Relaxed structures: P42/mnm TiO2(100) on Fm-3m BaO(100)

6 cells of TiO2(100) on 5 of BaO(100), with [010] along [01-3]; the film is strained by −1.7% and −4.9% in the plane and +4.1% along its normal. The learned potential PET-MAD placed the film on the substrate, for up to three pairs of terminations. DFT then relaxed up to 6 Å on each side of the interface, with the rest of the substrate held and the rest of the film rigid, and the same atoms of each slab alone.

The interface (35 Ba, 131 O and 48 Ti atoms), relaxed in r2SCAN+rVV10:
214
Lattice="3.9007 7.8013 0 -7.8013 3.9007 0 0 0 51.2" pbc="T T F"
Ba -3.901 3.9 6.627
Ba 0 3.9 6.627
Ba -3.901 7.8 6.627
Ba -0.001 7.8 6.627
Ba 3.9 7.8 6.627
O -1.955 1.942 6.766
O -5.856 5.843 6.766
O -1.955 5.843 6.766
O 1.946 5.843 6.766
O -1.955 9.743 6.766
O -0.007 0.004 9.299
O -3.908 3.905 9.299
O -0.007 3.905 9.299
O -3.908 7.806 9.299
O -0.007 7.806 9.299
Ba -1.947 1.954 9.357
Ba -5.848 5.855 9.357
Ba -1.947 5.855 9.357
Ba 1.953 5.855 9.357
Ba -1.947 9.755 9.357
Ba 0 0 12.137
O -1.95 1.95 12.137
Ba -3.901 3.901 12.137
Ba 0 3.901 12.137
O -5.851 5.851 12.137
O -1.95 5.851 12.137
O 1.95 5.851 12.137
Ba -3.901 7.801 12.137
Ba 0 7.801 12.137
O -1.95 9.752 12.137
O 0 0 14.895
Ba -1.95 1.95 14.895
O -3.901 3.901 14.895
O 0 3.901 14.895
Ba -5.851 5.851 14.895
Ba -1.95 5.851 14.895
Ba 1.95 5.851 14.895
O -3.901 7.801 14.895
O 0 7.801 14.895
Ba -1.95 9.752 14.895
Ba 0 0 17.654
O -1.95 1.95 17.654
Ba -3.901 3.901 17.654
Ba 0 3.901 17.654
O -5.851 5.851 17.654
O -1.95 5.851 17.654
O 1.95 5.851 17.654
Ba -3.901 7.801 17.654
Ba 0 7.801 17.654
O -1.95 9.752 17.654
O 0.01 3.908 20.437
Ba -5.863 5.851 20.443
Ba -1.928 5.856 20.441
O -3.912 7.791 20.441
O 3.896 7.794 20.433
Ba -1.939 9.748 20.426
Ba -1.933 1.96 20.465
O -3.895 3.908 20.509
Ba 1.941 5.858 20.451
O 0.026 7.823 20.458
O -1.928 9.692 22.937
O -1.921 2.011 23.026
O -5.881 5.803 22.993
O -1.977 5.897 22.95
O 1.932 5.869 23.015
Ba -3.898 3.925 23.243
Ba -3.904 7.774 23.194
Ba -3.875 11.661 23.249
Ba 0.003 3.916 23.314
Ba 0.027 7.86 23.29
O -4.01 6.765 25.927
O -2.087 10.705 25.941
O 1.133 4.067 25.99
O -1.432 5.365 25.985
O 3.11 8.023 25.959
O 0.436 9.268 25.973
Ti -1.883 1.348 26.95
Ti -4.48 2.644 27.002
Ti -7.053 3.98 27.019
Ti 0.102 5.239 27.014
Ti -2.489 6.531 26.98
Ti -5.11 7.842 26.997
O -0.049 1.759 27.717
O -2.646 3.049 27.68
O -5.233 4.354 27.739
O 1.937 5.641 27.699
O -0.683 6.953 27.697
O -3.28 8.235 27.73
O 1.553 8.174 28.434
O -0.396 4.276 28.478
O -2.997 5.571 28.45
O -5.596 6.87 28.461
O -1.057 9.475 28.466
O -3.641 10.773 28.46
Ti 0.427 2.673 29.311
Ti -2.171 3.976 29.297
Ti -4.764 5.284 29.317
Ti 2.387 6.591 29.298
Ti -0.214 7.883 29.304
Ti -2.827 9.167 29.309
O -1.282 2.516 30.13
O -3.869 3.816 30.135
O -6.474 5.12 30.14
O 0.679 6.42 30.125
O -1.917 7.714 30.135
O -4.533 9.024 30.135
O 0.999 3.817 30.83
O -1.6 5.116 30.824
O -4.197 6.421 30.829
O 2.951 7.721 30.821
O 0.352 9.017 30.823
O -2.249 10.319 30.831
Ti -1.837 1.388 31.699
Ti -4.438 2.688 31.699
Ti -7.038 3.988 31.699
Ti 0.113 5.288 31.699
Ti -2.487 6.589 31.699
Ti -5.088 7.889 31.699
O -0.127 1.563 32.574
O -2.727 2.864 32.574
O -5.327 4.164 32.574
O 1.824 5.464 32.574
O -0.777 6.764 32.574
O -3.377 8.065 32.574
O -0.452 4.164 33.212
O -3.052 5.464 33.212
O -5.652 6.764 33.212
O 1.499 8.064 33.212
O -1.102 9.365 33.212
O -3.702 10.665 33.212
Ti 0.439 2.688 34.086
Ti -2.162 3.988 34.086
Ti -4.762 5.288 34.086
Ti 2.389 6.588 34.086
Ti -0.211 7.888 34.086
Ti -2.812 9.189 34.086
O -1.273 2.513 34.961
O -3.874 3.814 34.961
O -6.474 5.114 34.961
O 0.677 6.414 34.961
O -1.923 7.714 34.961
O -4.524 9.014 34.961
O 1.003 3.814 35.599
O -1.597 5.114 35.599
O -4.198 6.415 35.599
O 2.954 7.715 35.599
O 0.353 9.015 35.599
O -2.247 10.315 35.599
Ti -1.837 1.388 36.473
Ti -4.438 2.688 36.473
Ti -7.038 3.988 36.473
Ti 0.113 5.288 36.473
Ti -2.487 6.589 36.473
Ti -5.088 7.889 36.473
O -0.127 1.563 37.348
O -2.727 2.864 37.348
O -5.327 4.164 37.348
O 1.824 5.464 37.348
O -0.777 6.764 37.348
O -3.377 8.065 37.348
O -0.452 4.164 37.987
O -3.052 5.464 37.987
O -5.652 6.764 37.987
O 1.499 8.064 37.987
O -1.102 9.365 37.987
O -3.702 10.665 37.987
Ti 0.439 2.688 38.86
Ti -2.162 3.988 38.86
Ti -4.762 5.288 38.86
Ti 2.389 6.588 38.86
Ti -0.211 7.888 38.86
Ti -2.812 9.189 38.86
O -1.264 2.539 39.73
O -3.864 3.839 39.73
O -6.464 5.139 39.73
O 0.687 6.439 39.73
O -1.914 7.74 39.73
O -4.514 9.04 39.73
O 1.012 3.838 40.406
O -1.589 5.139 40.406
O -4.189 6.439 40.406
O 2.962 7.739 40.406
O 0.362 9.039 40.406
O -2.239 10.34 40.406
Ti -1.857 1.368 41.267
Ti -4.457 2.669 41.267
Ti -7.058 3.969 41.267
Ti 0.094 5.269 41.267
Ti -2.507 6.569 41.267
Ti -5.107 7.87 41.267
O -0.074 1.666 42.087
O -2.675 2.967 42.087
O -5.275 4.267 42.087
O 1.876 5.567 42.087
O -0.724 6.867 42.087
O -3.325 8.168 42.087
O -0.356 4.347 42.829
O -2.956 5.648 42.829
O -5.557 6.948 42.829
O 1.595 8.248 42.829
O -1.006 9.548 42.829
O -3.606 10.848 42.829
Ti 0.406 2.628 43.572
Ti -2.195 3.928 43.572
Ti -4.795 5.228 43.572
Ti 2.356 6.528 43.572
Ti -0.244 7.829 43.572
Ti -2.845 9.129 43.572
O -1.144 2.776 44.54
O -3.745 4.076 44.54
O -6.345 5.377 44.54
O 0.806 6.677 44.54
O -1.794 7.977 44.54
O -4.395 9.277 44.54

The strained slab of P42/mnm TiO2(100) alone (96 O and 48 Ti atoms), relaxed in r2SCAN+rVV10:
144
Lattice="3.9007 7.8013 0 -7.8013 3.9007 0 0 0 32" pbc="T T F"
O 1.121 4.056 6.739
O -1.479 5.357 6.739
O -4.08 6.657 6.739
O 3.072 7.957 6.739
O 0.471 9.257 6.739
O -2.129 10.558 6.739
Ti -1.878 1.309 7.704
Ti -4.478 2.61 7.704
Ti -7.079 3.91 7.704
Ti 0.073 5.21 7.704
Ti -2.528 6.51 7.704
Ti -5.128 7.811 7.704
O -0.042 1.73 8.451
O -2.643 3.03 8.451
O -5.243 4.331 8.451
O 1.908 5.631 8.451
O -0.692 6.931 8.451
O -3.292 8.231 8.451
O -0.404 4.257 9.206
O -3.005 5.557 9.206
O -5.605 6.857 9.206
O 1.546 8.158 9.206
O -1.054 9.458 9.206
O -3.655 10.758 9.206
Ti 0.419 2.653 10.01
Ti -2.182 3.953 10.01
Ti -4.782 5.253 10.01
Ti 2.369 6.554 10.01
Ti -0.231 7.854 10.01
Ti -2.832 9.154 10.01
O -1.278 2.51 10.87
O -3.878 3.81 10.87
O -6.479 5.11 10.87
O 0.673 6.411 10.87
O -1.928 7.711 10.87
O -4.528 9.011 10.87
O 0.997 3.809 11.561
O -1.603 5.109 11.561
O -4.204 6.41 11.561
O 2.948 7.71 11.561
O 0.347 9.01 11.561
O -2.253 10.31 11.561
Ti -1.844 1.373 12.419
Ti -4.444 2.673 12.419
Ti -7.045 3.974 12.419
Ti 0.106 5.274 12.419
Ti -2.494 6.574 12.419
Ti -5.095 7.874 12.419
O -0.134 1.549 13.294
O -2.734 2.849 13.294
O -5.335 4.149 13.294
O 1.817 5.449 13.294
O -0.784 6.75 13.294
O -3.384 8.05 13.294
O -0.459 4.149 13.933
O -3.059 5.449 13.933
O -5.66 6.749 13.933
O 1.492 8.05 13.933
O -1.109 9.35 13.933
O -3.709 10.65 13.933
Ti 0.432 2.673 14.806
Ti -2.169 3.973 14.806
Ti -4.769 5.273 14.806
Ti 2.382 6.574 14.806
Ti -0.218 7.874 14.806
Ti -2.819 9.174 14.806
O -1.28 2.499 15.682
O -3.881 3.799 15.682
O -6.481 5.099 15.682
O 0.67 6.399 15.682
O -1.93 7.7 15.682
O -4.531 9 15.682
O 0.996 3.799 16.319
O -1.604 5.1 16.319
O -4.205 6.4 16.319
O 2.947 7.7 16.319
O 0.346 9 16.319
O -2.254 10.3 16.319
Ti -1.844 1.373 17.194
Ti -4.444 2.673 17.194
Ti -7.045 3.974 17.194
Ti 0.106 5.274 17.194
Ti -2.494 6.574 17.194
Ti -5.095 7.874 17.194
O -0.134 1.549 18.069
O -2.734 2.849 18.069
O -5.335 4.149 18.069
O 1.817 5.449 18.069
O -0.784 6.75 18.069
O -3.384 8.05 18.069
O -0.459 4.149 18.707
O -3.059 5.449 18.707
O -5.66 6.749 18.707
O 1.492 8.05 18.707
O -1.109 9.35 18.707
O -3.709 10.65 18.707
Ti 0.432 2.673 19.581
Ti -2.169 3.973 19.581
Ti -4.769 5.273 19.581
Ti 2.382 6.574 19.581
Ti -0.218 7.874 19.581
Ti -2.819 9.174 19.581
O -1.27 2.524 20.451
O -3.871 3.824 20.451
O -6.471 5.125 20.451
O 0.68 6.425 20.451
O -1.921 7.725 20.451
O -4.521 9.025 20.451
O 1.005 3.824 21.126
O -1.596 5.124 21.126
O -4.196 6.424 21.126
O 2.955 7.724 21.126
O 0.355 9.025 21.126
O -2.246 10.325 21.126
Ti -1.864 1.354 21.988
Ti -4.464 2.654 21.988
Ti -7.065 3.954 21.988
Ti 0.087 5.254 21.988
Ti -2.514 6.555 21.988
Ti -5.114 7.855 21.988
O -0.081 1.652 22.808
O -2.682 2.952 22.808
O -5.282 4.252 22.808
O 1.869 5.552 22.808
O -0.731 6.853 22.808
O -3.332 8.153 22.808
O -0.363 4.333 23.55
O -2.963 5.633 23.55
O -5.564 6.933 23.55
O 1.588 8.233 23.55
O -1.013 9.534 23.55
O -3.613 10.834 23.55
Ti 0.399 2.613 24.293
Ti -2.202 3.913 24.293
Ti -4.802 5.213 24.293
Ti 2.349 6.514 24.293
Ti -0.251 7.814 24.293
Ti -2.852 9.114 24.293
O -1.151 2.761 25.261
O -3.752 4.062 25.261
O -6.352 5.362 25.261
O 0.799 6.662 25.261
O -1.801 7.962 25.261
O -4.402 9.262 25.261
